Relaxed crystal structures

Pt4Ge5 (P63/mmc), relaxed in r2SCAN:
{"group": "P6_3/mmc", "cell": {"a": 3.721, "c": 27.325}, "sites": [["Pt", "4f", "1/3", "2/3", 0.055], ["Pt", "4f", "1/3", "2/3", 0.1602], ["Ge", "2a", 0, 0, 0], ["Ge", "4e", 0, 0, 0.2044], ["Ge", "4f", "1/3", "2/3", 0.6029]]}

Pt4Ge5 (Pnma), relaxed in r2SCAN:
{"group": "Pnma", "cell": {"a": 27.648, "b": 3.624, "c": 6.163}, "sites": [["Pt", "4c", 0.0009, 0.25, 0.1946], ["Pt", "4c", 0.3973, 0.25, 0.1967], ["Pt", "4c", 0.6079, 0.25, 0.1975], ["Pt", "4c", 0.7956, 0.25, 0.2078], ["Ge", "4c", 0.0398, 0.25, 0.5804], ["Ge", "4c", 0.2587, 0.25, 0.6589], ["Ge", "4c", 0.4344, 0.25, 0.5818], ["Ge", "4c", 0.6467, 0.25, 0.5685], ["Ge", "4c", 0.8314, 0.25, 0.5928]]}

Pt4Ge5 (Pnma), relaxed in r2SCAN:
{"group": "Pnma", "cell": {"a": 27.131, "b": 3.662, "c": 6.225}, "sites": [["Pt", "4c", 0.9953, 0.25, 0.2951], ["Pt", "4c", 0.2005, 0.25, 0.1356], ["Pt", "4c", 0.5989, 0.25, 0.2808], ["Pt", "4c", 0.8057, 0.25, 0.2695], ["Ge", "4c", 0.0625, 0.25, 0.5938], ["Ge", "4c", 0.2376, 0.25, 0.5143], ["Ge", "4c", 0.4571, 0.25, 0.5698], ["Ge", "4c", 0.6349, 0.25, 0.659], ["Ge", "4c", 0.8459, 0.25, 0.6341]]}

Pt4Ge5 (P-4c2), relaxed in r2SCAN:
{"group": "P-4c2", "cell": {"a": 5.861, "c": 18.453}, "sites": [["Pt", "2c", 0, 0, 0], ["Pt", "2a", 0, 0, 0.25], ["Pt", "4h", 0.5, 0.5, 0.1382], ["Pt", "4i", 0, 0.5, 0.0547], ["Pt", "4i", 0, 0.5, 0.3274], ["Ge", "4e", 0.3153, 0.3153, 0.25], ["Ge", "8j", 0.2027, 0.3371, 0.4454], ["Ge", "8j", 0.1496, 0.2316, 0.6465]]}

Pt4Ge5 (Pmn21), relaxed in r2SCAN:
{"group": "Pmn2_1", "cell": {"a": 3.733, "b": 13.851, "c": 6.083}, "sites": [["Pt", "2a", 0, 0.6855, 0.3], ["Pt", "2a", 0, 0.8932, 0.2016], ["Pt", "2a", 0, 0.1051, 0.3122], ["Pt", "2a", 0, 0.3211, 0.2032], ["Ge", "2a", 0, 0.5694, 0.5957], ["Ge", "2a", 0, 0.7671, 0.9126], ["Ge", "2a", 0, 0.9748, 0.5957], ["Ge", "2a", 0, 0.182, 0.9215], ["Ge", "2a", 0, 0.3896, 0.5899]]}

Pt4Ge5 (Cmc21), relaxed in r2SCAN:
{"group": "Cmc2_1", "cell": {"a": 3.699, "b": 29.747, "c": 5.577}, "sites": [["Pt", "4a", 0, 0.8007, 0.9994], ["Pt", "4a", 0, 0.3835, -0.0159], ["Pt", "4a", 0, 0.0112, -0.01], ["Pt", "4a", 0, 0.5925, -0.016], ["Ge", "4a", 0, 0.2728, 0.2854], ["Ge", "4a", 0, 0.8602, 0.3101], ["Ge", "4a", 0, 0.4653, 0.1732], ["Ge", "4a", 0, 0.0713, 0.2991], ["Ge", "4a", 0, 0.6798, 0.1814]]}

Pt4Ge5 (P21/m), relaxed in r2SCAN:
{"group": "P2_1/m", "cell": {"a": 13.929, "b": 3.661, "c": 6.157, "beta": 91.1}, "sites": [["Pt", "2e", 0.0027, 0.25, 0.1955], ["Pt", "2e", 0.7978, 0.25, 0.2939], ["Pt", "2e", 0.2169, 0.25, 0.3116], ["Pt", "2e", 0.598, 0.25, 0.1849], ["Ge", "2e", 0.079, 0.25, 0.5844], ["Ge", "2e", 0.5208, 0.25, 0.8082], ["Ge", "2e", 0.8708, 0.25, 0.9097], ["Ge", "2e", 0.2882, 0.25, 0.9419], ["Ge", "2e", 0.6657, 0.25, 0.5725]]}

Pt4Ge5 (P21/m), relaxed in r2SCAN:
{"group": "P2_1/m", "cell": {"a": 55.633, "b": 3.609, "c": 6.154, "beta": 90.03}, "sites": [["Pt", "2e", -0.0003, 0.25, 0.1935], ["Pt", "2e", 0.0524, 0.25, 0.3062], ["Pt", "2e", 0.1052, 0.25, 0.1939], ["Pt", "2e", 0.1582, 0.25, 0.3061], ["Pt", "2e", 0.2116, 0.25, 0.1998], ["Pt", "2e", 0.3054, 0.25, 0.2108], ["Pt", "2e", 0.3571, 0.25, 0.3016], ["Pt", "2e", 0.4505, 0.25, 0.2876], ["Pt", "2e", 0.5021, 0.25, 0.1976], ["Pt", "2e", 0.5955, 0.25, 0.2125], ["Pt", "2e", 0.6471, 0.25, 0.3033], ["Pt", "2e", 0.7402, 0.25, 0.2899], ["Pt", "2e", 0.7908, 0.25, 0.1933], ["Pt", "2e", 0.8422, 0.25, 0.3056], ["Pt", "2e", 0.8945, 0.25, 0.1929], ["Pt", "2e", 0.9471, 0.25, 0.3064], ["Ge", "2e", 0.0198, 0.25, 0.5825], ["Ge", "2e", 0.0724, 0.25, 0.918], ["Ge", "2e", 0.1252, 0.25, 0.582], ["Ge", "2e", 0.1778, 0.25, 0.921], ["Ge", "2e", 0.2312, 0.25, 0.5708], ["Ge", "2e", 0.2872, 0.25, 0.8414], ["Ge", "2e", 0.3233, 0.25, 0.5951], ["Ge", "2e", 0.3758, 0.25, 0.9306], ["Ge", "2e", 0.4319, 0.25, 0.6566], ["Ge", "2e", 0.4681, 0.25, 0.9038], ["Ge", "2e", 0.5207, 0.25, 0.5693], ["Ge", "2e", 0.5769, 0.25, 0.8434], ["Ge", "2e", 0.6131, 0.25, 0.5965], ["Ge", "2e", 0.6656, 0.25, 0.932], ["Ge", "2e", 0.7216, 0.25, 0.6567], ["Ge", "2e", 0.7578, 0.25, 0.905], ["Ge", "2e", 0.8091, 0.25, 0.5795], ["Ge", "2e", 0.8618, 0.25, 0.9168], ["Ge", "2e", 0.9144, 0.25, 0.5825], ["Ge", "2e", 0.9671, 0.25, 0.9174]]}

Pt4Ge5 (Pmn21), relaxed in r2SCAN:
{"group": "Pmn2_1", "cell": {"a": 3.621, "b": 27.65, "c": 6.166}, "sites": [["Pt", "2a", 0, 0.8486, 0.292], ["Pt", "2a", 0, 0.9504, 0.1965], ["Pt", "2a", 0, 0.0552, 0.3015], ["Pt", "2a", 0, 0.2428, 0.2922], ["Pt", "2a", 0, 0.3443, 0.1957], ["Pt", "2a", 0, 0.4474, 0.3057], ["Pt", "2a", 0, 0.5533, 0.1933], ["Pt", "2a", 0, 0.6606, 0.3014], ["Ge", "2a", 0, 0.8118, 0.6593], ["Ge", "2a", 0, 0.8843, 0.9068], ["Ge", "2a", 0, 0.987, 0.5794], ["Ge", "2a", 0, 0.0938, 0.9312], ["Ge", "2a", 0, 0.2057, 0.6588], ["Ge", "2a", 0, 0.2784, 0.9065], ["Ge", "2a", 0, 0.3812, 0.5812], ["Ge", "2a", 0, 0.4871, 0.9171], ["Ge", "2a", 0, 0.5926, 0.5798], ["Ge", "2a", 0, 0.6998, 0.9312]]}

Pt4Ge5 (P21/m), relaxed in r2SCAN:
{"group": "P2_1/m", "cell": {"a": 14.084, "b": 3.675, "c": 6.051, "beta": 91.76}, "sites": [["Pt", "2e", -0.0015, 0.25, 0.1909], ["Pt", "2e", 0.7906, 0.25, 0.2915], ["Pt", "2e", 0.2062, 0.25, 0.3245], ["Pt", "2e", 0.4064, 0.25, 0.2163], ["Ge", "2e", 0.0764, 0.25, 0.5916], ["Ge", "2e", 0.4692, 0.25, 0.7974], ["Ge", "2e", 0.8682, 0.25, 0.9025], ["Ge", "2e", 0.2808, 0.25, -0.0707], ["Ge", "2e", 0.6557, 0.25, 0.5357]]}
